Relaxed structures from a DFT study of one H2O molecule in organosilicate glass (SiCOH) with two methyl groups to three Si (modelled as Si27C18O45H54)

They can include metastable forms, forms that only their symmetry keeps from distorting, and reference structures, such as a clean host or a free molecule. Many lattices were held, and may come from another functional. Learned potentials proposed many of the starting structures, and made any amorphous part.

A cell of the film with one added H2O (18 C, 56 H, 46 O and 27 Si atoms), relaxed in r2SCAN+rVV10:
147
Lattice="12.1381 -0.1756 0.0355 -0.1779 12.2876 0.3125 0.0369 0.3095 12.2571" pbc="T T T"
O 12.048 0.682 0.091
H 10.837 5.053 0.303
H 3.977 9.622 0.627
C 4.402 10.631 0.561
H 9.305 3.147 0.71
O 1.864 11.744 0.735
C 9.833 2.206 0.87
H 9.089 1.415 1.016
Si 10.597 9.263 0.989
H 5.418 10.605 0.96
O 4.016 1.057 1.093
O 7.045 4.525 1.125
O 4.607 6.659 1.214
Si 5.419 1.816 1.299
H 12.034 4.258 1.324
C 11.361 5.117 1.26
O 11.628 10.498 1.287
Si 0.141 6.864 1.416
H 8.246 8.756 1.426
H 8.524 10.503 1.388
Si 3.302 11.801 1.454
O 11.222 7.908 1.61
C 8.943 9.548 1.718
O 6.545 0.738 1.774
H 10.396 2.298 1.804
H 10.614 5.029 2.057
O 5.351 2.995 2.418
Si 6.484 4.17 2.635
O 1.037 6.749 2.764
Si 4.914 6.761 2.792
H 8.98 9.566 2.811
O 3.14 11.453 3.033
O 5.785 8.097 3.092
H 11.623 -0.069 3.23
O 6.367 10.654 3.194
O 8.579 0.013 3.256
H 8.391 2.783 3.343
O 5.755 5.471 3.271
O 2.145 9.057 3.379
Si 6.796 12.204 3.413
O 3.534 6.807 3.625
C 7.845 3.644 3.739
H 1.284 1.105 3.845
Si 2.068 7.478 3.755
H 8.555 4.467 3.88
H 11.028 10.545 3.886
H 0.938 2.84 4.014
Si 5.844 9.387 4.06
Si 2.928 10.275 4.109
H 2.574 2.226 4.277
H 10.826 6.089 4.319
C 11.052 11.551 4.314
O 6.254 0.506 4.422
C 1.512 2 4.425
O 4.365 9.719 4.626
H 7.459 3.365 4.723
H 10.745 7.798 4.767
Si 9.382 12.06 4.862
C 10.843 6.782 5.166
H 11.752 11.528 5.154
O 1.562 7.325 5.274
O 6.824 9.135 5.317
O 9.546 1.171 5.38
O 2.121 10.8 5.399
H 9.967 6.58 5.791
O 8.75 10.875 5.779
H 10.046 4.178 5.947
Si 5.803 0.288 5.981
Si 0.26 6.797 6.101
Si 1.186 1.812 6.231
O 4.03 12.339 6.312
H 5.726 2.666 6.538
O 0.552 5.241 6.49
Si 7.486 10.115 6.46
O 11.762 1.7 6.681
Si 10.156 1.864 6.724
H 3.676 5.496 6.729
Si 2.666 11.569 6.745
O 1.745 0.405 6.823
C 9.696 3.638 6.831
H 8.619 3.797 6.931
O 6.376 11.244 6.877
C 6.18 1.776 6.989
O 1.954 3.031 6.992
H 7.254 1.942 7.099
O 0.171 7.696 7.445
Si 1.587 4.515 7.522
H 8.956 8.569 7.561
H 10.189 4.082 7.704
C 3.162 5.46 7.698
H 3.683 9.643 7.847
H 5.576 6.199 7.869
C 8.045 9.095 7.87
O 9.545 1.064 7.998
H 5.753 1.659 7.991
H 2.993 6.483 8.049
C 2.946 10.403 8.129
H 7.307 8.339 8.154
H 3.809 4.943 8.417
H 2.018 9.899 8.411
O 6.316 6.105 8.484
H 8.3 9.702 8.742
O 0.79 4.391 8.936
H 3.319 10.931 9.013
H 9.698 6.91 9.077
Si 12.037 7.694 9.064
H 5.907 5.799 9.308
O 11.786 9.286 9.304
Si 9.479 0.384 9.459
H 7.018 11.79 9.499
H 10.818 5.626 9.576
H 7.389 4.039 9.65
C 10.605 6.697 9.654
O 10.118 11.263 9.707
O 1.27 7.445 9.8
H 2.01 1.693 9.976
H 3.301 2.904 10.05
H 7.196 1.017 10.111
H 6.282 8.061 10.231
C 7.553 12.362 10.263
Si 11.208 10.305 10.402
O 10.187 1.362 10.54
C 2.363 2.58 10.516
Si 1.113 3.925 10.462
H 8.386 5.18 10.547
C 7.837 4.236 10.631
H 10.389 6.935 10.701
H 8.553 3.435 10.832
O 0.261 11.384 11.022
O 3.473 7.167 11.142
O 11.833 3.316 11.165
Si 1.892 6.836 11.156
H 7.514 11.797 11.202
O 1.662 5.239 11.257
C 6.181 8.076 11.321
O 5.363 5.363 11.446
H 2.592 2.292 11.545
H 5.955 9.098 11.635
O 10.518 9.454 11.613
H 7.154 7.8 11.744
Si 11.004 2.051 11.757
H 4.481 11.208 11.756
Si 6.536 4.318 11.92
Si 4.894 6.883 11.868
O 5.9 2.822 12.155
O 1.171 7.529 12.43
Si 0.375 11.97 12.54

A cell of the film (18 C, 54 H, 45 O and 27 Si atoms), relaxed in r2SCAN+rVV10:
144
Lattice="12.1381 -0.1756 0.0355 -0.1779 12.2876 0.3125 0.0369 0.3095 12.2571" pbc="T T T"
H 10.814 5.158 0.282
C 4.458 10.595 0.524
H 4.004 9.598 0.583
O 1.95 11.821 0.618
H 9.301 3.14 0.652
C 9.866 2.221 0.825
O 4.146 1.04 1.033
H 9.152 1.408 0.999
Si 10.675 9.334 0.983
H 5.46 10.545 0.955
O 7.121 4.551 1.103
C 11.333 5.196 1.244
O 4.629 6.801 1.226
O 11.741 10.547 1.245
Si 5.541 1.804 1.267
H 11.986 4.321 1.298
H 8.295 8.928 1.337
H 8.647 10.663 1.337
Si 0.147 6.921 1.422
Si 3.371 11.808 1.377
H 10.439 2.355 1.748
O 11.251 7.982 1.661
C 9.014 9.685 1.667
O 6.666 0.742 1.776
H 10.577 5.113 2.032
O 5.436 2.993 2.374
Si 6.54 4.194 2.604
O 1.071 6.759 2.748
Si 4.948 6.801 2.802
H 9.009 9.686 2.76
O 3.152 11.47 2.951
O 5.771 5.481 3.22
O 5.845 8.105 3.164
O 6.431 10.67 3.206
O 8.652 0.01 3.326
H 8.47 2.853 3.334
O 2.18 9.072 3.333
Si 6.874 12.216 3.431
H 11.477 11.847 3.528
O 3.567 6.83 3.637
C 7.891 3.692 3.732
Si 2.099 7.501 3.737
H 0.551 1.453 3.931
H 8.575 4.53 3.906
Si 2.943 10.31 4.046
H 2.198 2.068 4.123
Si 5.873 9.427 4.085
H 10.93 10.284 4.114
H 0.825 3.172 4.275
H 10.873 5.982 4.344
O 6.303 0.537 4.416
C 11.056 11.335 4.397
C 1.169 2.154 4.493
O 4.379 9.779 4.593
H 7.487 3.382 4.701
H 10.772 7.709 4.706
Si 9.449 12.032 4.932
C 10.884 6.716 5.156
H 11.792 11.358 5.207
O 1.581 7.376 5.253
O 2.124 10.851 5.321
O 9.753 1.174 5.385
O 6.818 9.213 5.376
H 10.014 6.535 5.794
O 4.184 0.14 5.917
O 8.731 10.953 5.915
Si 5.781 0.363 5.958
H 10.114 4.172 6.015
Si 0.31 6.794 6.089
Si 1.128 1.871 6.314
H 5.708 2.75 6.487
O 0.657 5.25 6.475
Si 7.436 10.2 6.533
H 3.786 5.533 6.725
Si 2.662 11.622 6.667
O 1.718 0.426 6.758
Si 10.17 1.865 6.802
H 8.594 3.788 6.846
C 9.676 3.634 6.86
O 6.315 11.325 6.915
O 11.773 1.759 6.982
C 6.144 1.861 6.955
O 2.022 3.038 7.02
H 7.216 2.01 7.092
O 0.191 7.697 7.428
Si 1.693 4.545 7.526
H 8.692 8.468 7.643
C 3.262 5.497 7.686
H 10.079 4.079 7.777
H 3.697 9.691 7.753
H 5.692 1.755 7.948
O 9.43 1.035 7.988
H 3.069 6.526 8.007
C 7.901 9.155 7.961
C 2.968 10.454 8.045
H 7.044 8.56 8.285
H 2.042 9.954 8.339
H 3.929 5.034 8.422
H 8.278 9.731 8.81
O 0.877 4.46 8.933
H 3.353 10.982 8.924
H 9.736 6.903 9.019
Si -0.083 7.896 9.007
O 11.78 9.314 9.255
Si 9.452 0.388 9.47
H 7.244 4.235 9.595
H 10.849 5.65 9.603
C 10.624 6.721 9.635
H 6.989 11.782 9.601
O 10.116 11.28 9.719
O 1.283 7.501 9.797
H 2.11 1.779 9.994
H 3.362 3.026 10.135
H 7.197 0.997 10.231
H 6.404 7.732 10.184
C 7.554 12.347 10.35
Si 11.239 10.33 10.375
O 10.194 1.412 10.484
Si 1.143 3.986 10.465
C 7.747 4.455 10.544
H 8.18 5.457 10.467
C 2.417 2.667 10.558
H 8.566 3.738 10.658
H 10.369 6.997 10.664
O 0.308 11.414 10.953
O 11.842 3.359 11.114
Si 1.883 6.896 11.166
O 3.466 7.208 11.165
C 6.221 7.939 11.242
O 1.632 5.305 11.29
H 5.984 9.002 11.345
H 7.556 11.771 11.282
H 2.612 2.37 11.592
O 5.236 5.296 11.612
O 10.6 9.474 11.61
Si 11.027 2.084 11.7
H 4.581 11.165 11.72
H 7.155 7.748 11.783
Si 6.537 4.356 11.92
Si 4.874 6.867 11.89
O 6.056 2.801 12.129
O 12.124 1.025 12.263
O 1.154 7.608 12.424
Si 0.45 12.018 12.463

A cell of the film with one added H2O (18 C, 56 H, 46 O and 27 Si atoms), relaxed in r2SCAN+rVV10:
147
Lattice="12.2926 -0.1886 -0.4651 -0.1906 12.2777 -0.1508 -0.4662 -0.141 12.1896" pbc="T T T"
O 9.875 8.13 -0.416
O 10.983 10.517 -0.263
Si 6.277 10.067 -0.157
O 10.458 2.601 -0.132
Si 2.25 11.358 -0.119
Si 5.077 0.501 0.132
O 0.746 2.285 0.051
H 8.877 5.269 0.235
Si 3.598 8.581 0.196
H 8.766 12.087 0.235
H 10.645 5.301 0.325
O 5.144 9.05 0.374
O 3.619 0.021 0.632
Si 11.8 2.09 0.642
O 5.485 3.633 0.659
O 7.99 2.711 0.777
C 9.729 5.604 0.837
Si 11.833 11.28 0.872
Si 9.638 7.413 1.022
O 1.107 11.351 1.002
O 11.571 0.543 1.112
O 0.563 6.728 1.081
O 7.285 10.3 1.091
H 1.46 7.062 1.249
O 5.914 1.145 1.368
Si 6.529 2.665 1.456
O 8.177 7.863 1.599
O 2.974 8.177 1.649
H 0.011 7.23 1.702
H 9.678 5.08 1.795
O 10.77 8.023 2.079
H 0.1 4.364 2.249
Si 7.79 9.298 2.262
O 11.614 10.562 2.305
C -0.114 3.335 2.56
H 11.342 3.166 2.802
H 2.612 0.584 2.949
O 9.144 9.904 2.919
H 7.592 0.142 3.038
O 6.644 3.111 2.993
Si 10.696 9.409 2.978
H 0.765 2.947 3.087
H 3.578 3.244 3.089
Si 3.098 8.303 3.276
H 4.132 4.891 3.431
O 6.672 9.14 3.395
O 4.523 7.656 3.703
O 2.995 9.866 3.689
H 1.874 6.246 3.78
H 0.765 7.62 3.805
C 4.036 3.883 3.852
H 9.059 4.482 3.88
C 2.391 0.346 3.993
H 1.332 0.079 4.071
C 7.766 0.206 4.116
C 1.774 7.298 4.068
H 8.381 1.093 4.307
Si 5.699 3.258 4.33
O 4.849 11.615 4.283
H 8.152 11.607 4.268
O 6.882 6.714 4.392
Si 5.954 8.047 4.364
Si 3.269 11.268 4.467
H 2.565 1.241 4.601
H 9.792 5.92 4.613
H 3.358 3.931 4.709
C 11.24 9.176 4.717
C 9.147 5.057 4.808
Si 6.194 0.298 5.056
O 5.604 1.822 5.079
H 1.874 7.357 5.159
H 10.801 8.284 5.174
O 6.459 4.281 5.33
H 0.036 9.297 5.26
H 10.919 10.046 5.3
Si 7.466 5.556 5.372
H 9.641 4.419 5.548
C 5.71 8.738 6.041
H 5.036 9.597 6.008
O 2.972 11.044 6.05
H 6.655 9.066 6.476
O 6.484 -0.166 6.588
H 8.293 2.26 6.625
H 4.345 5.185 6.728
H 5.281 7.988 6.714
O 7.477 6.123 6.884
H 3.4 3.875 7.463
H 11.506 0.589 7.606
C 8.72 2.139 7.627
H 9.223 1.168 7.665
C 3.939 4.806 7.67
Si 2.983 11.061 7.668
H 9.474 2.919 7.772
H 1.455 9.152 7.877
H 3.148 8.639 7.97
Si 6.013 11.812 7.994
H 3.219 5.535 8.057
H 11.283 11.23 8.132
O 4.474 11.393 8.223
O 2.176 -0.031 8.32
C 2.438 9.414 8.284
O 6.322 3.387 8.403
C 11.707 -0.001 8.505
H 9.884 5.919 8.549
Si 7.502 6.449 8.472
O 6.985 10.618 8.482
O 7.475 8.059 8.63
Si 7.372 2.251 8.88
Si 5.276 4.521 8.899
O 6.568 0.844 9.014
C 9.031 5.743 9.214
O 6.131 5.886 9.157
H 11.282 7.836 9.226
H 11.018 0.331 9.29
H 8.946 4.667 9.379
H 2.369 9.392 9.375
Si 7.502 9.44 9.445
Si 1.161 0.408 9.505
H 11.55 3.975 9.708
H 0.786 4.954 9.745
O 1.448 1.963 9.886
O 9.029 9.76 9.873
C 11.593 8.522 10.02
H -0.11 9.515 10.037
H 9.259 6.201 10.18
O 4.614 4.051 10.303
H 3.538 7.229 10.307
O 7.957 2.656 10.353
C 0.242 4.456 10.555
O 1.245 11.757 10.66
O 6.563 9.304 10.757
Si 10.128 9.169 10.915
H 9.17 -0.18 10.953
H 1.973 6.762 11.013
Si 1.146 2.969 11.137
H 7.425 -0.114 11.169
O 4.442 1.537 11.208
C 3.012 7.014 11.244
H -0.059 8.154 11.177
H 0.088 5.176 11.367
Si 4.153 3.123 11.517
C 8.376 0.175 11.616
O 5.177 11.347 11.57
H 3.484 6.135 11.692
Si 8.462 1.991 11.757
O 2.583 3.358 11.813
O 2.306 9.714 11.808

A cell of the film with one added H2O (18 C, 56 H, 46 O and 27 Si atoms), relaxed in r2SCAN+rVV10:
147
Lattice="12.2926 -0.1886 -0.4651 -0.1906 12.2777 -0.1508 -0.4662 -0.141 12.1896" pbc="T T T"
O 9.965 8.072 -0.399
O 10.98 10.491 -0.265
O 10.401 2.682 -0.137
Si 6.287 10.068 -0.139
Si 2.234 11.337 -0.085
O 0.689 2.442 0
Si 5.056 0.499 0.165
Si 3.61 8.576 0.211
H 9.282 5.188 0.344
H 8.729 12.13 0.266
O 5.141 9.079 0.415
Si 11.757 2.152 0.601
H 11.024 5.416 0.568
O 3.608 -0.009 0.668
O 5.423 3.648 0.659
O 7.937 2.756 0.776
Si 11.801 11.315 0.846
O 11.55 0.575 0.94
H 2.341 4.99 0.877
C 10.039 5.637 0.994
O 1.086 11.335 1.032
Si 9.789 7.436 1.091
O 7.346 10.247 1.073
O 1.64 5.564 1.226
O 5.881 1.173 1.392
H 2.06 6.429 1.36
Si 6.482 2.698 1.465
O 8.289 7.827 1.623
O 2.976 8.129 1.645
H 9.973 5.15 1.969
O 10.855 8.165 2.115
C 12.122 3.036 2.166
Si 7.817 9.246 2.264
O 11.511 10.739 2.325
H 0.127 4.262 2.467
H 11.252 3.007 2.831
H 7.57 0.156 3.042
H 2.618 0.6 2.972
O 6.587 3.15 3
Si 10.695 9.522 3.023
O 9.104 9.895 3.011
H 0.656 2.714 3.141
H 3.516 3.261 3.115
Si 3.044 8.292 3.278
O 6.624 9.057 3.312
H 4.066 4.905 3.483
H 0.697 7.594 3.597
O 2.966 9.868 3.656
H 1.825 6.261 3.843
O 4.452 7.64 3.761
C 3.98 3.888 3.884
H 9.001 4.459 3.861
C 2.389 0.348 4.011
C 1.669 7.33 4.022
H 1.328 0.086 4.077
C 7.743 0.221 4.12
H 8.347 1.115 4.312
Si 5.645 3.258 4.344
Si 5.92 8.017 4.345
O 4.839 11.589 4.283
H 8.138 11.627 4.268
O 6.821 6.667 4.381
Si 3.256 11.251 4.462
H 2.567 1.232 4.633
H 9.751 5.878 4.617
H 3.304 3.919 4.744
C 11.303 9.329 4.746
C 9.097 5.019 4.798
Si 6.168 0.294 5.055
O 5.552 1.807 5.062
H 1.634 7.491 5.106
H 10.921 8.419 5.217
H 0.104 9.492 5.242
H 10.97 10.186 5.342
O 6.412 4.257 5.364
Si 7.424 5.529 5.371
H 9.584 4.366 5.53
C 5.759 8.765 6.008
H 5.108 9.64 5.971
O 2.962 11.009 6.046
H 6.728 9.081 6.399
O 6.457 -0.156 6.592
H 8.298 2.18 6.639
H 4.293 5.179 6.717
H 5.336 8.049 6.721
O 7.464 6.122 6.874
H 3.359 3.862 7.455
H 11.513 0.581 7.624
H 9.213 1.126 7.729
C 8.705 2.092 7.652
C 3.903 4.79 7.662
Si 2.978 11.008 7.664
H 9.453 2.881 7.786
H 1.454 9.096 7.846
H 3.145 8.583 7.958
Si 5.998 11.798 7.996
H 3.19 5.519 8.065
H 11.257 11.225 8.153
O 4.47 11.336 8.222
O 2.17 -0.094 8.34
C 2.433 9.356 8.266
O 6.304 3.374 8.36
C 11.704 -0.011 8.524
Si 7.474 6.444 8.461
O 7.002 10.627 8.483
H 9.864 5.962 8.588
O 7.434 8.054 8.624
Si 7.335 2.237 8.876
Si 5.258 4.501 8.869
O 6.518 0.837 9.022
O 6.101 5.87 9.133
C 8.997 5.745 9.221
H 11.023 0.338 9.31
H 8.93 4.661 9.343
H 11.31 7.785 9.251
H 11.616 3.972 9.423
H 2.349 9.333 9.356
Si 7.481 9.43 9.445
Si 1.163 0.372 9.519
H 0.884 4.92 9.524
O 1.469 1.93 9.878
H -0.172 9.538 9.931
O 9.009 9.71 9.896
C 11.605 8.539 9.988
H 9.185 6.172 10.21
O 4.619 4.013 10.278
C 0.282 4.469 10.32
H 3.616 7.325 10.288
O 7.893 2.667 10.352
O 6.518 9.308 10.742
O 1.23 11.748 10.696
Si 10.139 9.141 10.917
H 9.178 -0.142 11.004
Si 1.126 3.01 11.049
H 2.102 6.696 10.98
H 0.083 5.225 11.086
H 0.034 8.265 11.135
H 7.426 -0.095 11.169
O 4.384 1.525 11.234
C 3.114 7.036 11.217
Si 4.126 3.12 11.502
C 8.361 0.21 11.64
H 3.673 6.19 11.631
O 5.194 11.362 11.619
Si 8.417 2.031 11.762
O 2.552 3.416 11.764
O 2.287 9.694 11.831

A cell of the film with one added H2O (18 C, 56 H, 46 O and 27 Si atoms), relaxed in r2SCAN+rVV10:
147
Lattice="12.2926 -0.1886 -0.4651 -0.1906 12.2777 -0.1508 -0.4662 -0.141 12.1896" pbc="T T T"
O 5.119 8.926 -0.243
O 11.089 10.454 -0.236
H 3.689 6.286 -0.083
Si 5.021 0.516 0.024
O 10.503 2.562 -0.033
H 8.91 5.254 0.008
Si 2.157 11.354 -0.017
H 2.021 6.812 0.186
O 0.828 2.397 0.348
Si 3.599 8.68 0.278
H 8.761 12.071 0.299
H 10.636 5.252 0.354
O 3.556 0.079 0.548
O 5.499 3.629 0.619
C 9.664 5.581 0.733
Si 11.799 2.05 0.816
O 7.994 2.686 0.771
Si 9.585 7.393 0.916
O 7.054 10.248 0.965
Si 11.845 11.206 0.974
O 11.596 0.475 1.171
H 5.595 5.414 1.205
O 1.151 11.269 1.24
O 5.887 1.122 1.265
H 6.441 6.702 1.341
Si 6.521 2.622 1.416
O 8.064 7.834 1.363
O 5.562 6.332 1.52
H 9.469 5.056 1.671
O 3.515 8.881 1.876
O 10.604 7.984 2.062
Si 7.608 9.23 2.09
H 12.096 4.083 2.175
C 11.981 3.012 2.372
O 11.469 10.499 2.378
O 8.936 9.862 2.778
H 7.408 0.078 2.945
O 6.609 3.074 2.95
H 1.919 6.4 2.908
H 0.779 7.761 2.887
H 11.102 2.882 3.012
Si 10.48 9.353 2.962
H 2.556 0.536 3.063
H 3.56 3.442 3.079
O 6.475 8.956 3.178
H 0.568 2.863 3.395
H 4.254 5.041 3.427
C 1.647 7.34 3.403
Si 3.093 8.478 3.389
C 4.076 4.04 3.839
H 9.058 4.542 3.805
C 7.627 0.164 4.013
C 2.327 0.395 4.122
O 4.339 7.713 4.106
H 1.259 0.175 4.218
H 8.277 1.033 4.161
O 2.753 9.854 4.189
H 7.996 11.553 4.163
Si 5.683 3.276 4.295
O 6.783 6.656 4.407
H 1.349 7.095 4.428
Si 5.906 8.023 4.387
O 4.745 11.574 4.399
H 9.76 6.001 4.522
H 2.539 1.33 4.652
H 3.412 4.137 4.704
C 9.153 5.115 4.734
C 10.892 9.071 4.727
Si 3.158 11.336 4.714
H 11.925 8.724 4.833
Si 6.109 0.318 5.029
O 5.485 1.826 4.994
H 10.226 8.337 5.191
O 6.538 4.198 5.322
H 10.794 10.01 5.282
Si 7.468 5.532 5.354
H 9.696 4.492 5.451
C 6.045 8.903 5.984
H 5.425 9.801 5.958
H 7.07 9.205 6.209
O 2.949 11.382 6.325
O 6.519 -0.019 6.566
H 8.365 2.227 6.633
H 4.543 5.305 6.728
H 5.699 8.274 6.81
O 7.509 6.088 6.873
H 11.914 0.434 7.303
H 3.559 3.997 7.411
C 8.817 2.22 7.631
H 9.419 1.311 7.723
H 9.488 3.082 7.704
C 4.107 4.915 7.652
H 11.748 11.036 7.726
H 3.265 8.654 7.787
Si 3.171 11.091 7.9
H 3.388 5.651 8.029
H 1.598 9.204 8.012
Si 6.208 11.831 7.958
C 11.958 -0.194 8.198
C 2.636 9.38 8.316
O 7.307 10.685 8.286
O 4.737 11.271 8.289
H 10.003 5.863 8.423
Si 7.629 6.466 8.445
O 6.394 3.391 8.481
O 7.648 8.081 8.568
H 11.051 -0.022 8.789
O 2.523 -0.066 8.879
Si 7.486 2.275 8.905
Si 5.389 4.583 8.925
O 6.734 0.839 9.03
C 9.178 5.748 9.135
O 6.295 5.911 9.211
H 11.419 7.723 9.293
Si 7.718 9.508 9.307
H 9.063 4.684 9.356
H 2.715 9.19 9.39
Si 1.169 0.347 9.662
O 9.24 9.776 9.791
H 11.423 3.913 9.923
H 0.611 4.924 9.854
C 11.731 8.459 10.042
H 0.011 9.432 10.007
O 1.258 1.923 10.052
H 9.463 6.242 10.068
O 4.64 4.144 10.3
O 8.089 2.653 10.378
O 6.73 9.501 10.576
C 0.127 4.429 10.703
H 2.32 6.938 10.797
Si 10.258 9.146 10.891
O 0.88 11.767 10.894
H 9.211 -0.238 11.03
O 4.413 1.587 11.13
H 7.461 -0.128 11.204
H 0.112 8.15 11.209
Si 1.097 2.978 11.28
O 5.09 11.372 11.416
Si 4.15 3.167 11.464
H -0.004 5.174 11.493
C 8.409 0.145 11.667
O 9.468 7.962 11.687
Si 8.517 1.962 11.794
O 2.589 3.415 11.778
O 2.248 9.75 11.804
Si 5.759 9.935 11.769
C 2.496 6.926 11.878

A cell of the film with one added H2O (18 C, 56 H, 46 O and 27 Si atoms), relaxed in r2SCAN+rVV10:
147
Lattice="12.2926 -0.1886 -0.4651 -0.1906 12.2777 -0.1508 -0.4662 -0.141 12.1896" pbc="T T T"
Si 6.239 10.076 -0.361
O 11.066 10.446 -0.228
C 3.042 7.039 -0.096
O 5.117 8.944 -0.127
O 10.456 2.572 -0.034
Si 2.132 11.345 -0.014
Si 5.002 0.526 0.051
H 9.007 5.22 0.054
O 0.769 2.396 0.251
H 10.745 5.286 0.341
H 2.029 6.829 0.263
Si 3.581 8.735 0.349
H 8.73 12.09 0.324
H 3.714 6.305 0.363
O 3.531 0.067 0.55
O 5.454 3.659 0.602
Si 11.777 2.061 0.771
O 7.946 2.71 0.774
C 9.773 5.568 0.756
Si 9.627 7.375 0.945
O 7.119 10.218 0.994
Si 11.823 11.212 0.971
O 11.595 0.485 1.135
O 1.13 11.237 1.244
O 5.838 1.16 1.295
Si 6.467 2.673 1.417
O 8.114 7.794 1.405
H 9.631 5.026 1.693
O 3.443 9.023 1.936
O 10.656 8.001 2.068
Si 7.637 9.176 2.12
C 12.023 3.03 2.314
O 11.435 10.541 2.387
H -0.116 4.281 2.57
H 7.415 0.081 2.927
H 1.878 6.473 2.902
H 0.73 7.823 2.93
O 8.937 9.804 2.868
H 2.618 0.47 2.961
H 11.147 2.944 2.966
O 6.55 3.118 2.955
Si 10.504 9.353 2.989
H 3.55 3.49 3.113
O 6.467 8.915 3.178
H 0.598 2.853 3.337
C 1.607 7.397 3.426
Si 3.048 8.535 3.437
H 4.116 5.053 3.733
H 9.025 4.568 3.792
C 7.649 0.158 3.992
C 2.375 0.406 4.024
C 4.016 3.988 3.971
H 1.302 0.211 4.124
H 8.286 1.037 4.14
O 4.311 7.707 4.051
H 8.038 11.554 4.124
Si 5.663 3.257 4.331
O 2.748 9.864 4.33
O 6.693 6.601 4.403
H 1.319 7.114 4.444
Si 5.875 8.003 4.388
O 4.769 11.547 4.397
H 2.59 1.374 4.488
H 9.697 6.051 4.489
C 9.122 5.148 4.716
C 10.987 9.081 4.739
Si 3.175 11.388 4.713
H 3.344 3.887 4.83
Si 6.142 0.289 5.022
O 5.508 1.789 5.001
H 10.414 8.274 5.205
H -0.239 9.033 5.28
H 10.804 9.997 5.311
O 6.543 4.159 5.356
H 9.697 4.545 5.426
Si 7.436 5.516 5.361
C 5.995 8.868 5.992
H 5.389 9.775 5.959
H 7.021 9.158 6.232
O 2.949 11.591 6.324
O 6.548 -0.068 6.555
H 8.339 2.305 6.628
H 4.581 5.433 6.734
H 2.447 1.365 6.841
H 5.632 8.239 6.81
O 2.045 2.242 6.944
O 7.481 6.099 6.87
H 11.943 0.388 7.274
H 3.551 4.109 7.302
H 3.186 8.681 7.456
C 8.789 2.231 7.624
C 4.115 4.993 7.621
H 9.363 1.3 7.666
H 9.488 3.065 7.74
H 11.758 10.985 7.693
H 1.555 9.249 7.837
H 1.957 2.355 7.902
Si 3.172 11.097 7.861
H 3.406 5.724 8.026
Si 6.21 11.808 7.952
C 2.613 9.36 8.096
C 11.958 -0.245 8.167
O 7.298 10.663 8.306
O 4.734 11.241 8.266
H 9.995 5.862 8.399
Si 7.613 6.451 8.449
O 6.351 3.37 8.457
O 7.615 8.065 8.589
H 11.037 -0.076 8.735
O 2.52 -0.141 8.933
Si 7.452 2.269 8.895
Si 5.363 4.577 8.902
O 6.713 0.823 9.016
C 9.175 5.74 9.116
H 2.743 9.048 9.138
O 6.298 5.878 9.228
H 9.066 4.674 9.332
H 11.405 7.721 9.294
Si 7.689 9.486 9.334
Si 1.143 0.303 9.662
H 0.659 4.899 9.741
H 11.441 3.936 9.792
O 9.211 9.75 9.817
O 1.263 1.9 9.984
H 9.463 6.228 10.05
C 11.721 8.462 10.036
H -0.015 9.439 9.988
O 4.584 4.121 10.255
O 8.04 2.648 10.374
C 0.147 4.428 10.587
O 6.686 9.487 10.594
Si 10.246 9.13 10.904
O 0.833 11.773 10.917
H 2.598 6.731 11.011
H 9.177 -0.223 11.053
O 4.392 1.578 11.137
H 7.426 -0.132 11.229
Si 1.078 2.971 11.21
H 0.119 8.162 11.193
H 0.021 5.188 11.365
Si 4.128 3.169 11.454
O 5.096 11.371 11.488
C 8.371 0.155 11.688
O 2.555 3.4 11.744
O 9.484 7.934 11.701
Si 8.466 1.976 11.801
O 2.231 9.743 11.781
